Relaxed structures from a DFT study of anatase TiO2 with 2 Gd for Ti and 1 O vacancy in 8 formula units; lowest arrangement found, stress-free

They can include metastable forms, forms that only their symmetry keeps from distorting, and reference structures, such as a clean host or a free molecule. Many lattices were held, and may come from another functional. Learned potentials proposed many of the starting structures, and made any amorphous part.

A crystal, started in the anatase structure (2 Gd, 15 O and 6 Ti atoms), loosely relaxed in PBEsol with the lattice free:
23
Lattice="3.7832 3.573 -0.1957 3.9968 -3.7651 -0.2387 0.5755 -0.0314 -10.5353" pbc="T T T"
Ti 8.177 -0.184 -10.939
O 4.061 -1.904 -10.221
O 4.051 1.769 -10.082
O 4.784 -0.125 -8.736
O 0.847 0.094 -8.402
Ti 4.369 -1.888 -8.275
Ti 4.736 1.749 -8.271
O 2.726 -1.876 -7.449
O 3.767 1.6 -6.822
O 5.133 -1.707 -6.549
Ti 2.674 1.818 -5.304
Gd 3.305 -1.918 -5.161
O 7.52 -0.491 -4.904
O 2.775 0.147 -4.656
O 5.178 -1.705 -3.829
O 5.58 1.284 -3.592
Gd 1.414 -0.126 -2.79
Ti 5.399 -0.223 -2.638
O 7.215 -0.628 -2.185
O 3.568 -0.262 -2.077
O 5.468 0.027 -0.658
O 1.566 0.154 -0.466
Ti 3.665 -0.037 -0.218

A crystal, started in the anatase structure (2 Gd, 15 O and 6 Ti atoms), relaxed in PBEsol with the lattice free:
23
Lattice="3.7503 3.536 -0.0553 3.672 -3.4622 0.3264 -0.336 0.4976 -10.7023" pbc="T T T"
Gd 6.357 -0.062 -10.414
O 2.988 -1.413 -9.761
O 2.421 1.421 -9.505
O 4.135 3.294 -8.95
O 4.876 0.346 -8.527
Ti 3.965 1.786 -8.001
Gd 4.244 -1.646 -7.827
O 2.514 1.652 -6.847
O 5.179 2.286 -6.6
O 3.965 -0.936 -5.668
Ti 2.233 -1.246 -4.988
Ti 5.576 -1.14 -4.821
O 6.384 0.462 -4.725
O 2.202 0.599 -4.329
O 4.84 2.207 -3.464
O 4.726 -0.902 -3.04
Ti 1.308 0.503 -2.603
Ti 5.046 0.746 -2.203
O 3.111 -2.802 -1.788
O 2.768 1.082 -1.658
O 1.335 -0.852 -1.007
O 4.672 -0.069 -0.561
Ti 2.914 -0.448 -0.011

A crystal, started in the anatase structure (2 Gd, 15 O and 6 Ti atoms), relaxed in r2SCAN+rVV10 with the lattice free:
23
Lattice="3.5186 3.5637 0.0952 3.5677 -3.6048 0.3935 -0.6441 0.3884 -10.7319" pbc="T T T"
Ti 1.975 -0.366 -10.304
Gd 5.649 -0.449 -10.221
O 2.563 -1.861 -9.542
O 2.02 1.219 -9.317
O 3.77 3.034 -8.964
O 4.306 -0.064 -8.274
Ti 3.553 1.516 -7.919
Gd 3.716 -2.129 -7.527
O 1.312 -1.307 -6.718
O 2.164 1.583 -6.738
O 3.685 -0.707 -5.62
Ti 1.986 -1.113 -5.063
O 6.136 0.509 -5.022
Ti 5.246 -1.034 -4.742
O 1.809 0.699 -4.323
O 4.626 2.128 -3.316
O 4.438 -0.675 -3.057
Ti 1.209 0.355 -2.534
Ti 4.596 0.71 -1.931
O 3.025 -2.972 -1.689
O 2.605 1.184 -1.665
O 1.334 -0.984 -0.949
O 4.283 -0.273 -0.36

A crystal, started in the anatase structure (2 Gd, 15 O and 6 Ti atoms), relaxed in LDA with the lattice free:
23
Lattice="3.5523 3.5139 0.0126 3.5449 -3.5053 0.3184 -0.4177 0.3971 -10.5224" pbc="T T T"
Ti 2.181 -0.196 -10.296
O 2.766 -1.665 -9.497
O 2.266 1.323 -9.227
O 0.486 -0.384 -8.919
O 4.58 0.09 -8.273
Ti 3.791 1.628 -7.887
Gd 3.962 -1.879 -7.557
O 2.444 1.651 -6.657
O 1.571 -1.33 -6.6
O 3.868 -0.827 -5.532
Ti 2.157 -1.236 -4.923
Ti 5.422 -1.124 -4.659
O 6.239 0.478 -4.637
O 2.048 0.587 -4.262
O 4.49 2.127 -3.42
O 4.442 -0.923 -2.985
Ti 1.136 0.445 -2.581
Ti 4.585 0.69 -2.084
O 6.448 0.631 -1.731
O 2.561 1.112 -1.642
O 1.242 -0.926 -1.038
O 4.296 -0.178 -0.467
Gd 6.312 -0.688 0.316
